Relaxed structures: amorphous SiO2/HfO2 with an oxide layer of 75% W and 25% Zr

Each slab has the added oxide between SiO2 below and HfO2 above. Learned potentials melted, quenched and relaxed it. DFT then relaxed only its middle, for up to 12 steps.

A slab (Hf24O118Si24W6Zr2), relaxed in r2SCAN:
174
Lattice="10.5 0 0 0 10.5 0 0 0 30" pbc="T T F"
O 1.002 2.716 5.104
O 2.278 7.878 5.125
O 2.104 0.169 5.166
O 9.487 4.816 5.221
O 1.642 5.239 5.232
O 3.65 2.209 5.369
O 10.461 9.365 5.428
Si 0.465 4.179 5.646
Si 2.14 1.703 5.718
Si 1.547 9.244 5.707
O 4.192 6.049 5.811
Si 2.596 6.413 5.83
O 9.032 7.354 5.811
O 7.857 9.764 5.774
O 6.905 5.936 5.869
O 5.622 3.816 5.968
O 6.033 1.217 6.14
Si 8.516 5.862 6.082
Si 9.152 8.893 6.24
Si 4.952 2.414 6.316
Si 5.515 5.344 6.483
Si 6.982 0.121 6.843
O 0.287 3.91 7.236
O 1.738 9.137 7.311
O 2.01 1.713 7.354
O 2.138 6.531 7.385
O 8.753 5.523 7.646
O 6.092 9.52 7.672
O 8.085 0.843 7.826
O 4.447 2.524 7.867
O 9.304 9.105 7.875
O 5.449 5.414 8.119
O 3.814 0.083 8.234
Si 2.284 7.912 8.207
Si 9.769 4.477 8.336
Si 3.244 1.565 8.396
O 3.886 8.082 8.456
Si 4.805 9.402 8.643
O -0.001 0.899 8.678
Si 9.175 10.484 8.682
O 9.197 3.154 9.129
O 1.206 3.247 9.526
O 10.328 5.456 9.528
Si 10.493 2.243 9.593
O 1.444 7.878 9.553
Si 5.301 5.329 9.713
O 3.054 1.684 9.978
O 4.228 4.277 10.236
O 5.249 9.611 10.223
O 6.821 5.013 10.273
O 8.939 10.16 10.271
O 4.812 6.707 10.456
Zr 2.628 3.38 10.957
O 10.45 1.627 11.125
Si 10.465 5.45 11.133
Si 1.188 8.011 11.127
Si 10.04 0.08 11.419
O 0.789 9.542 11.453
O 10.489 7.03 11.583
Si 7.511 5.021 11.716
O 1.235 4.714 11.756
O 9.076 4.808 11.777
O 2.554 7.492 11.832
Si 5.316 9.691 11.834
Si 4.098 7.072 11.858
O 6.79 9.912 12.429
O 4.864 8.307 12.52
O 4.391 0.306 12.557
O 6.986 6.31 12.642
O 3.086 2.551 12.715
O 6.573 3.966 12.723
O 9.412 0.082 12.911
O 4.372 5.817 12.903
Si 3.391 1.18 13.431
Si 5.842 5.381 13.359
O 1.984 0.402 13.896
Hf 7.851 10.386 13.937
O 6.641 1.606 14.163
O 0.398 2.31 14.689
O 8.596 3.526 14.791
W 6.898 3.229 14.919
O 6.105 4.978 14.912
O 3.644 1.585 15.048
O 3.682 4.46 15.042
O 9.341 5.891 15.005
O 8.283 8.638 15
W 1.744 1.404 15.487
Zr 0.103 4.147 15.572
O 8.778 0.964 15.651
W 8.696 7.188 16.013
O 1.49 5.562 16.215
O 4.25 9.668 16.417
O 1.937 3.038 16.5
O 6.59 2.877 16.632
W 3.147 4.789 16.602
O 1.135 0.264 16.696
O 6.677 10.334 16.832
O 7.276 6.669 16.934
O 10.052 7.314 17.147
O 4.241 6.173 17.208
W 8.318 0.623 17.301
O 9.912 3.812 17.284
O 4.121 3.653 17.726
O 9.122 9.613 17.728
W 5.111 9.889 17.851
O 9.581 1.504 18.413
O 4.502 0.988 18.505
Hf 5.602 6.717 18.613
O 7.127 1.468 18.676
O 4.242 8.444 18.659
O 6.603 8.566 18.688
Hf 5.619 2.947 18.759
O 1.751 4.883 18.752
O 1.587 8.513 18.77
O 6.486 4.81 18.862
Hf 0.47 6.717 18.923
Hf 0.427 10.213 18.978
O 1.503 1.476 19.063
Hf 0.273 3.282 19.057
O 9.681 5.235 19.431
O 9.658 7.842 19.799
O 4.207 6.414 20.128
O 4.127 3.094 20.249
Hf 7.963 4.803 20.324
Hf 2.962 8.44 20.313
Hf 7.932 8.616 20.301
O 9.368 10.284 20.318
Hf 3.031 1.311 20.38
Hf 8.187 1.393 20.416
Hf 2.943 4.829 20.383
O 9.306 3.083 20.456
O 7.053 6.696 20.641
O 3.989 10.119 20.64
O 6.769 3.092 20.746
O 1.635 6.651 20.748
O 1.55 3.293 20.839
O 1.513 10.099 20.775
O 6.873 10.279 20.87
O 2.711 1.435 22.449
O 7.958 1.431 22.437
O 7.961 4.938 22.439
O 2.711 8.428 22.449
O 7.959 8.429 22.444
O 2.714 4.932 22.456
O 0.187 1.433 22.639
O 5.431 1.423 22.637
O 0.188 4.93 22.643
O 5.436 4.926 22.646
O 0.186 8.431 22.637
O 5.435 8.424 22.643
Hf 1.304 3.181 22.937
Hf 6.547 3.175 22.921
Hf 1.305 6.681 22.934
Hf 6.553 6.676 22.931
Hf 1.302 10.18 22.928
Hf 6.549 10.176 22.926
Hf 3.967 1.422 24.034
Hf 9.214 1.43 24.022
Hf 3.97 4.923 24.039
Hf 9.214 4.93 24.026
Hf 3.967 8.422 24.034
Hf 9.217 8.43 24.026
O 2.675 3.175 24.412
O 7.922 3.182 24.388
O 2.675 6.682 24.411
O 7.924 6.681 24.405
O 2.675 10.18 24.4
O 7.923 10.186 24.395
O 5.119 3.17 24.456
O 10.362 3.179 24.458
O 5.118 6.672 24.461
O 10.364 6.682 24.452
O 5.118 10.172 24.459
O 10.364 10.18 24.451

A slab (Hf24O118Si24W6Zr2), relaxed in r2SCAN:
174
Lattice="10.5 0 0 0 10.5 0 0 0 31" pbc="T T F"
O 3.56 4.599 5.474
O 1.228 3.155 5.677
O 6.222 5.467 5.728
O 5.62 2.829 5.801
O 1.014 5.761 5.827
O 0.452 0.403 6.072
Si 5.069 4.354 6.121
Si 2.032 4.522 6.126
O 8.871 6.285 6.142
O 6.392 0.08 6.185
O 6.923 8.059 6.25
O 0.21 8.219 6.332
Si 7.275 6.494 6.483
Si 0.953 1.858 6.638
Si 10.4 6.647 6.628
Si 6.131 1.59 6.752
Si 10.399 9.663 7.004
Si 7.186 9.444 7.064
O 2.431 1.623 7.247
O 8.786 9.761 7.175
O 7.603 1.926 7.312
O 10.278 2.245 7.692
O 4.848 4.446 7.727
O 2.263 4.556 7.738
O 5.017 1.381 7.906
O 8.531 4.134 8.067
O 7.056 6.276 8.075
Si 8.781 2.547 8.199
O 0.083 6.417 8.238
Si 3.51 1.493 8.44
O 0.661 9.747 8.45
O 6.623 9.384 8.599
Si 3.548 4.322 8.697
Si 7.683 5.137 9.006
O 3.064 0.186 9.249
O 3.448 2.837 9.344
O 8.585 2.05 9.721
Si 1.654 10.038 9.704
O 3.628 5.421 9.849
Si 10.352 6.011 9.773
O 6.569 4.38 9.872
O 8.758 5.837 9.976
Si 6.387 9.321 10.223
O 0.578 4.64 10.282
O 2.246 8.741 10.479
O 0.867 0.589 10.65
O 4.85 9.185 10.731
O 6.995 0.205 10.832
O 0.26 7.176 10.82
O 7.086 7.972 10.842
Si 7.92 1.51 11.102
Si 6.518 4.23 11.49
Si 3.735 5.423 11.467
Si 3.54 8.564 11.462
O 7.07 2.733 11.801
O 3.791 6.998 11.839
Si 0.931 4.338 11.867
Si 0.277 1.201 12.034
O 5.008 4.546 11.96
O 9.158 1.08 12.05
O 2.489 4.654 12.116
O 7.405 5.446 12.086
Si 7.468 7.075 12.132
O 0.635 2.784 12.194
Si 10.46 7.052 12.423
O 0.121 5.456 12.748
O 8.928 7.498 12.652
O 3.133 9.347 12.84
O 0.89 0.28 13.218
O 0.887 8.067 13.267
O 6.426 7.381 13.381
Si 1.707 9.435 13.633
O 6.905 4.898 15.02
W 6.869 6.691 15.063
O 1.895 9.548 15.25
O 1.452 4.734 15.335
O 8.56 6.944 15.468
O 7.018 9.131 15.525
O 8.592 2.113 15.647
O 9.339 4.611 16.084
O 3.099 2.804 16.213
O 5.96 2.97 16.331
W 7.879 3.597 16.401
O 5.794 7.067 16.395
O 2.852 7.356 16.571
W 1.697 4.003 16.838
W 1.792 8.634 16.91
O 0.249 7.766 16.965
O 0.536 2.617 17.075
W 6.712 8.976 17.23
Zr 9.489 1.226 17.4
W 4.53 2.901 17.41
Zr 9.36 6.282 17.374
O 4.931 9.409 17.493
O 3.495 4.574 17.733
O 0.396 10.36 17.659
O 7.639 5.114 17.785
O 7.899 7.747 17.839
O 7.713 10.433 17.837
O 4.231 1.268 17.94
O 8.116 2.732 17.978
O 0.719 5.185 17.955
O 2.357 9.04 18.641
O 5.319 3.439 19.049
Hf 4.316 10.12 19.342
O 9.524 1.136 19.531
O 6.188 8.841 19.523
O 9.431 6.342 19.553
O 2.287 3.592 19.688
O 2.507 0.727 19.836
O 5.922 0.819 19.823
O 9.489 3.878 19.822
O 5.847 5.987 19.789
O 2.419 6.208 19.791
O 9.412 9.106 19.777
Hf 0.702 10.241 19.764
Hf 4.032 4.925 19.897
Hf 7.713 4.985 19.868
Hf 0.722 4.885 20.108
Hf 7.701 10.162 20.087
O 4.092 8.706 20.883
O 7.421 3.442 21.109
Hf 5.927 7.532 21.128
O 0.899 8.714 21.118
Hf 2.422 2.217 21.22
Hf 5.766 2.242 21.219
Hf 9.431 2.391 21.208
Hf 9.448 7.648 21.181
Hf 2.501 7.534 21.258
O 4.177 3.524 21.365
O 7.651 8.71 21.536
O 0.582 0.935 21.573
O 0.686 3.449 21.592
O 7.751 6.21 21.56
O 4.159 0.995 21.735
O 7.774 0.977 21.658
O 0.602 6.233 21.677
O 4.186 6.234 21.685
O 2.416 2.111 23.324
O 5.919 2.115 23.321
O 9.41 2.118 23.325
O 2.432 7.36 23.317
O 5.926 7.364 23.317
O 9.418 7.365 23.324
O 2.425 4.833 23.517
O 5.925 4.836 23.519
O 9.425 4.839 23.527
O 2.421 10.085 23.513
O 5.925 10.088 23.512
O 9.423 10.088 23.515
Hf 0.672 0.701 23.806
Hf 4.173 0.702 23.802
Hf 7.673 0.707 23.804
Hf 0.677 5.949 23.807
Hf 4.176 5.952 23.803
Hf 7.673 5.955 23.809
Hf 2.422 3.365 24.909
Hf 5.921 3.365 24.909
Hf 9.42 3.366 24.914
Hf 2.427 8.613 24.902
Hf 5.926 8.617 24.901
Hf 9.424 8.618 24.907
O 0.666 2.069 25.28
O 4.172 2.071 25.276
O 7.666 2.073 25.282
O 0.676 4.511 25.339
O 4.171 4.515 25.335
O 7.671 4.516 25.339
O 0.682 7.32 25.273
O 4.18 7.322 25.275
O 7.67 7.324 25.281
O 0.674 9.76 25.332
O 4.174 9.764 25.327
O 7.676 9.767 25.329

A slab (Hf24O118Si24W6Zr2), relaxed in r2SCAN:
174
Lattice="10.5 0 0 0 10.5 0 0 0 30" pbc="T T F"
O 8.038 7.598 5.044
O 1.297 8.131 5.129
O 9.515 9.741 5.066
O 1.614 5.299 5.247
O 1.598 0.231 5.294
O 8.597 4.931 5.429
O 2.584 2.646 5.543
O 6.602 9.758 5.523
Si 0.568 9.525 5.627
Si 8.099 9.102 5.674
O 4.185 0.449 6.005
O 0.085 3.268 6.041
Si 8.619 6.443 6.008
Si 1.216 6.733 5.97
Si 2.69 1.112 6.126
Si 1.607 3.85 6.051
O 10.165 6.702 6.409
Si 9.147 3.828 6.505
O 7.977 2.748 6.671
Si 5.559 10.349 6.662
O 2.138 6.81 7.305
O 8.351 9.051 7.285
O 0.426 9.484 7.253
O 6.371 1.012 7.41
O 7.773 6.522 7.38
O 2.039 4.202 7.57
O 2.243 1.185 7.696
O 9.152 0.88 7.871
Si 7.746 1.691 7.866
O 5.19 9.317 7.894
O 9.245 4.48 8.013
Si 9.56 9.828 8.041
Si 2.451 5.575 8.318
O 6.657 4.666 8.64
Si 8.066 5.465 8.561
O 4.051 5.562 8.563
Si 2.588 0.894 9.282
O 4.193 0.698 9.441
O 7.641 2.184 9.425
Si 5.293 5.007 9.421
Si 5.176 9.902 9.438
O 1.362 5.634 9.49
O 9.685 9.425 9.575
O 8.459 6.251 9.888
O 2.015 9.984 9.937
O 6.612 10.414 9.968
O 2.111 2.203 10.141
O 4.862 3.64 10.161
O 5.642 6.131 10.52
O 4.786 8.828 10.588
Si 7.288 1.204 10.68
Si 1.167 5.892 11.061
O 1.693 7.434 11.143
Si 9.421 9.636 11.157
Si 1.764 9.06 11.284
O 8.578 0.512 11.427
Si 8.737 6.661 11.424
Si 2.245 2.938 11.597
O 8.705 8.269 11.635
O 6.335 2.051 11.701
Si 5.16 3.192 11.693
O 1.938 4.561 11.672
O 10.178 5.953 11.716
O 0.375 9.665 11.888
Si 5.932 6.03 12.11
O 3.73 2.642 12.201
Si 4.545 8.736 12.2
O 7.531 6.137 12.363
O 2.978 9.145 12.353
O 1.192 2.168 12.566
O 5.515 4.522 12.569
O 5.047 7.267 12.71
O 5.236 9.857 13.192
O 2.986 0.774 14.112
W 0.882 1.965 14.409
O 10.015 2.954 14.581
W 4.423 0.06 14.762
O 0.342 0.43 15.232
O 5.712 1.187 15.393
O 2.075 2.802 15.43
O 4.07 9.006 15.549
O 7.058 3.678 15.745
O 7.007 7.735 15.688
O 8.3 1.183 16.495
O 3.428 0.57 16.701
W 6.832 2.297 16.697
O 3.41 4.401 16.736
O 3.023 7.241 16.833
Hf 10.033 0.3 17.139
Hf 2.948 2.419 17.277
W 7.233 8.117 17.328
O 8.807 9.027 17.328
Zr 3.092 9.223 17.472
O 0.862 1.904 17.646
O 5.083 2.436 17.648
W 2.675 5.722 17.657
O 6.035 9.376 17.674
O 1.093 9.502 17.735
O 0.917 5.626 17.847
O 6.262 6.413 17.976
O 7.419 2.807 18.354
O 4.04 8.699 19.139
O 2.635 3.153 19.175
O 9.861 0.543 19.27
O 3.223 5.633 19.351
O 7.945 4.976 19.53
O 7.281 7.862 19.549
O 4.679 0.676 19.587
O 1.852 7.736 19.639
O 9.914 7.667 19.602
O 1.959 0.545 19.74
O 7.134 0.541 19.685
Hf 0.738 2.232 19.695
Zr 5.93 2.272 19.704
W 6.369 5.894 19.745
O 0.052 4.163 19.873
O 5.315 4.396 19.948
Hf 0.664 9.388 19.89
Hf 0.629 6.102 19.983
Hf 5.838 9.466 19.953
O 5.096 6.898 20.696
Hf 3.3 4.033 20.971
Hf 3.329 7.811 21.041
Hf 8.555 0.665 21.081
Hf 3.376 0.697 21.153
O 9.793 2.258 21.218
Hf 8.875 4.142 21.171
Hf 8.602 7.745 21.16
O 4.501 2.467 21.322
O 7.297 2.575 21.409
O 9.74 9.502 21.36
O 1.96 2.528 21.523
O 2.133 5.889 21.527
O 9.802 5.996 21.507
O 4.51 9.49 21.512
O 7.251 6.029 21.56
O 1.958 9.398 21.573
O 7.212 9.398 21.601
O 3.139 0.713 23.22
O 8.39 0.713 23.224
O 3.137 4.213 23.222
O 8.389 4.213 23.226
O 3.14 7.713 23.219
O 8.391 7.712 23.225
O 0.611 0.713 23.413
O 5.862 0.713 23.417
O 0.61 4.214 23.417
O 5.859 4.211 23.416
O 0.611 7.714 23.416
O 5.864 7.712 23.416
Hf 1.725 2.464 23.703
Hf 6.977 2.463 23.709
Hf 1.725 5.965 23.703
Hf 6.976 5.961 23.707
Hf 1.727 9.463 23.701
Hf 6.978 9.463 23.706
Hf 4.39 0.711 24.806
Hf 9.642 0.712 24.807
Hf 4.388 4.211 24.807
Hf 9.64 4.212 24.81
Hf 4.39 7.712 24.803
Hf 9.64 7.713 24.809
O 0.288 2.461 25.23
O 3.094 2.465 25.178
O 5.536 2.462 25.233
O 8.346 2.465 25.184
O 0.287 5.963 25.231
O 3.093 5.967 25.177
O 5.534 5.961 25.229
O 8.344 5.964 25.183
O 0.288 9.463 25.229
O 3.095 9.466 25.176
O 5.536 9.461 25.229
O 8.345 9.465 25.182

A slab (Hf24O118Si24W6Zr2), relaxed in r2SCAN:
174
Lattice="10.5 0 0 0 10.5 0 0 0 31" pbc="T T F"
O 3.55 8.438 5.495
O 6.117 7.909 5.556
O 8.722 7.001 5.728
O 0.806 8.001 5.689
O 2.307 5.9 5.936
Si 2.321 7.546 6.117
O 5.354 0.035 6.154
O 6.654 5.325 6.197
Si 4.986 8.916 6.181
Si 7.18 6.887 6.287
O 6.625 2.439 6.559
Si 10.06 7.42 6.593
O 7.717 10.283 7.023
Si 6.469 0.862 7.079
O 0.992 3.598 7.13
Si 6.401 3.985 7.14
Si 1.484 5.181 7.184
O 0.138 6.085 7.354
O 9.618 8.591 7.645
O 4.889 4.062 7.709
O 2.421 7.739 7.732
O 7.299 7.582 7.773
O 4.834 8.659 7.788
Si 8.091 9.01 8.01
O 7.447 4.266 8.339
O 2.571 5.163 8.41
Si 1.266 2.675 8.465
O 0.709 1.144 8.577
Si 3.432 8.661 8.582
O 2.777 10.134 8.575
O 6.251 1.048 8.704
O 2.889 2.609 8.656
Si 3.678 4.028 8.776
Si 1.558 0.141 9.555
O 0.62 3.61 9.607
O 8.002 9.083 9.607
Si 7.362 5.043 9.834
O 6.63 6.576 9.995
O 3.249 8.045 10.084
O 0.906 9.252 10.1
Si 6.107 0.549 10.295
O 4.083 4.164 10.319
O 0.961 6.533 10.319
O 8.817 5.199 10.476
Si 6.941 8.157 10.469
O 5.787 9.411 10.506
O 6.578 3.905 10.714
Si 1.7 7.908 10.654
O 5.002 1.656 10.813
O 1.866 1.074 10.866
Zr 0.181 4.817 11.041
Si 5.161 3.249 11.106
O 7.309 0.879 11.381
O 7.656 7.917 11.899
O 0.314 3.022 12.12
Si 1.423 1.872 12.218
O 1.733 8.017 12.283
O 1.945 5.211 12.543
O 4.889 3.597 12.67
O 9.926 6.632 12.809
O 2.755 2.574 12.881
Si 7.504 1.138 12.976
Si 8.284 6.874 12.962
O 7.508 5.472 13.12
O 1.109 0.733 13.334
O 9.014 0.808 13.369
Si 0.611 7.69 13.381
O 7.083 2.558 13.59
W 3.022 4.304 13.564
O 10.24 9.018 13.66
O 6.64 10.456 13.815
Si 10.296 0.083 13.969
O 4.399 5.402 14.031
Hf 6.214 4.314 14.062
O 8.049 7.658 14.365
O 1.296 7.196 14.753
O 2.23 4.143 15.158
O 4.607 9.16 15.214
W 6.121 9.865 15.467
O 10.394 0.294 15.583
O 6.419 6.05 15.656
Si 7.682 7.136 15.832
O 5.448 3.671 15.953
O 1.916 9.35 16.222
O 5.876 0.824 16.434
O 0.997 2.453 16.37
O 7.111 8.59 16.432
O 8.761 6.254 16.548
O 3.777 6.087 16.61
W 1.414 0.67 16.658
O 3.187 1.094 16.741
W 1.492 7.545 16.653
O 1.081 5.603 16.816
Si 1.603 3.969 16.88
W 5.297 5.519 17.136
Hf 4.678 2.404 17.371
O 10.482 7.92 17.375
O 3.069 3.623 17.564
O 5.861 6.795 18.215
O 2.505 7.575 18.154
O 0.903 0.461 18.341
O 0.643 3.88 18.31
Hf 9.648 5.78 18.304
O 5.466 4.101 18.423
O 8.338 4.442 18.822
O 5.595 1.451 19.064
O 8.556 7.135 19.249
O 0.568 6.016 19.842
O 8.052 9.831 19.842
O 7.852 1.993 20.032
O 2.484 2.157 20.046
Hf 6.915 3.933 20.041
Hf 1.598 4.181 20.039
O 2.925 9.391 19.998
O 5.703 9.364 19.994
O 3.141 5.718 20.089
Hf 1.893 7.484 20.11
Hf 6.901 7.571 20.137
Hf 1.49 0.295 20.337
W 6.641 0.507 20.296
O 6.272 5.729 20.586
O 0.429 8.874 20.571
O 0.148 3.522 21.131
O 5.141 3.637 21.193
O 10.343 0.683 21.404
Hf 9.208 9.373 21.49
O 5.274 0.71 21.599
Hf 3.785 2.289 21.596
Hf 9.187 2.393 21.605
Hf 4.416 5.615 21.589
O 5.17 7.534 21.648
Zr 4.181 9.236 21.571
O 7.814 3.83 21.918
O 7.914 7.879 21.88
O 2.676 0.475 22.033
O 7.788 0.485 22.002
O 2.749 4.028 22.009
O 2.659 7.617 21.978
O 3.84 2.299 23.659
O 9.089 2.296 23.657
O 3.841 5.788 23.657
O 9.09 5.793 23.657
O 3.844 9.289 23.653
O 9.096 9.29 23.657
O 1.31 2.291 23.848
O 1.311 5.79 23.848
O 6.566 9.29 23.845
O 6.561 2.293 23.851
O 6.562 5.791 23.853
O 1.316 9.291 23.855
Hf 2.427 0.543 24.138
Hf 7.679 0.543 24.133
Hf 2.431 4.042 24.14
Hf 7.679 4.042 24.139
Hf 2.43 7.54 24.135
Hf 7.682 7.54 24.139
Hf 5.093 2.291 25.244
Hf 10.341 2.292 25.242
Hf 5.093 5.789 25.245
Hf 10.344 5.791 25.242
Hf 5.095 9.289 25.237
Hf 10.343 9.29 25.244
O 3.796 0.544 25.608
O 9.044 0.545 25.61
O 3.797 4.048 25.618
O 9.048 4.048 25.615
O 3.8 7.542 25.607
O 9.05 7.543 25.614
O 0.987 0.543 25.667
O 6.237 0.538 25.658
O 0.991 4.039 25.665
O 6.241 4.038 25.669
O 0.992 7.539 25.665
O 6.242 7.543 25.666

A slab (Hf24O118Si24W6Zr2), relaxed in r2SCAN:
174
Lattice="10.5 0 0 0 10.5 0 0 0 30" pbc="T T F"
O 10.174 3.996 5.031
O 0.719 6.55 5.098
O 10.313 9.225 5.191
O 7.575 3.194 5.332
O 9.475 1.37 5.422
O 2.319 4.42 5.409
O 6.128 1.006 5.508
Si 9.132 2.937 5.739
O 4.923 3.544 5.683
Si 0.816 5 5.663
Si 0.765 8.012 5.802
O 2.261 8.677 5.862
Si 6.217 2.586 6.01
O 4.152 6.164 5.951
Si 10.264 0.127 6.075
O 5.412 8.695 6.085
Si 3.755 4.588 6.182
O 3.888 0.28 6.262
O 1.303 0.606 6.291
Si 5.433 10.312 6.403
Si 2.505 10.096 6.664
Si 4.936 7.294 6.828
O 9.269 3.171 7.343
O 0.504 5.069 7.261
O 6.242 6.45 7.275
O 0.287 7.834 7.346
O 9.679 10.195 7.538
O 6.409 2.52 7.635
O 3.454 4.271 7.745
O 8.171 8.088 7.696
O 6.099 10.469 7.886
Si 9.75 4.507 8.128
O 4.032 7.667 8.132
Si 9.619 8.668 8.096
O 8.523 5.543 8.254
Si 7.463 6.754 8.268
O 2.544 9.824 8.256
Si 6.594 1.3 8.696
Si 3.309 8.715 9.141
O 8.13 1.197 9.266
Si 3.263 4.14 9.324
O 10.292 4.159 9.586
O 2.178 2.928 9.723
O 6.825 7.054 9.715
O 9.8 8.367 9.661
O 5.674 1.524 9.997
O 4.736 4.133 10.023
O 2.545 5.406 10.076
O 2.213 8.06 10.138
O 4.402 9.441 10.083
Si 0.726 3.198 10.463
Si 8.815 1.163 10.758
O 10.272 1.938 10.819
Si 9.472 8.634 11.221
Si 6.765 7.105 11.328
O 9.067 10.18 11.284
Si 6.033 1.578 11.589
Si 5.17 4.413 11.589
Si 2.389 5.252 11.687
Si 1.922 8.142 11.732
Si 4.628 9.361 11.689
O 7.642 1.664 11.75
O 1.187 4.064 11.847
O 6.311 5.576 11.758
O 9.891 5.918 11.764
O 8.19 7.78 11.782
O 5.609 8.087 11.92
O 0.393 8.58 12.034
O 5.302 0.249 12.213
O 5.54 2.979 12.208
O 3.786 4.824 12.347
O 3.14 9.057 12.35
O 1.982 6.638 12.38
O 8.9 3.799 13.185
W 10.086 5.026 13.233
O 1.116 4.433 14.396
O 1.366 1.643 14.451
O 9.608 6.234 14.531
O 0.977 9.335 14.862
O 5.247 2.75 15.128
O 8.873 8.992 15.471
W 1.689 0.317 15.58
Zr 0.049 7.667 15.611
O 3.406 10.303 15.646
O 2.011 6.686 15.751
W 1.123 3.338 15.859
O 10.071 2.659 16.001
O 5.991 9.596 15.955
O 2.75 2.408 16.374
W 4.709 2.853 16.722
O 3.768 4.733 16.728
W 7.569 9.314 16.662
O 4.638 7.447 16.754
W 3.196 6.421 17.063
O 1.066 0.527 17.23
O 1.065 4.384 17.312
O 5.094 1.137 17.432
Zr 4.175 9.509 17.351
O 6.014 3.824 17.477
O 10.435 7.677 17.471
O 7.325 7.865 17.636
O 2.576 8.2 17.808
O 7.807 0.113 17.857
O 2.487 5.945 18.823
O 3.108 10.322 18.937
O 5.469 9.382 19.082
O 2.426 2.584 19.206
O 7.601 2.574 19.23
O 5.089 6.006 19.237
Hf 1.043 7.687 19.22
Hf 6.372 0.98 19.306
O 10.425 2.489 19.259
O 7.641 5.88 19.307
Hf 1.129 4.197 19.444
O 10.484 5.939 19.385
O 0.228 9.569 19.383
Hf 1.31 0.872 19.462
O 5.09 2.595 19.472
Hf 6.446 7.522 19.485
Hf 6.435 4.244 19.585
O 7.957 0.525 20.596
O 2.701 7.902 20.584
Hf 9.032 2.47 20.722
O 7.998 7.975 20.651
Hf 3.896 9.634 20.721
Hf 3.682 2.598 20.826
Hf 9.065 5.956 20.781
Hf 3.766 6.103 20.755
Hf 9.309 9.54 20.838
O 2.601 4.42 20.915
O 5.254 0.702 21.131
O 2.613 0.785 21.109
O 7.914 4.206 21.083
O 10.451 0.826 21.233
O 10.417 4.208 21.198
O 5.154 4.372 21.249
O 10.47 7.732 21.209
O 5.211 7.772 21.201
O 4.054 2.542 22.878
O 9.305 2.544 22.882
O 4.045 6.027 22.88
O 9.295 6.028 22.882
O 4.052 9.531 22.879
O 9.304 9.531 22.88
O 1.328 2.533 23.072
O 6.579 2.537 23.075
O 1.322 6.03 23.077
O 6.571 6.036 23.081
O 1.328 9.528 23.069
O 6.574 9.532 23.076
Hf 0.215 0.78 23.362
Hf 5.464 0.786 23.364
Hf 0.205 4.28 23.368
Hf 5.458 4.284 23.367
Hf 0.21 7.779 23.365
Hf 5.458 7.783 23.368
Hf 2.795 2.533 24.46
Hf 8.046 2.536 24.465
Hf 2.79 6.028 24.464
Hf 8.042 6.033 24.468
Hf 2.794 9.528 24.46
Hf 8.044 9.533 24.462
O 4.086 0.784 24.828
O 9.338 0.785 24.829
O 4.082 4.282 24.838
O 9.332 4.284 24.843
O 4.082 7.781 24.835
O 9.335 7.781 24.833
O 1.647 0.778 24.887
O 6.898 0.784 24.89
O 1.64 4.28 24.894
O 6.891 4.284 24.896
O 1.643 7.781 24.892
O 6.893 7.788 24.898
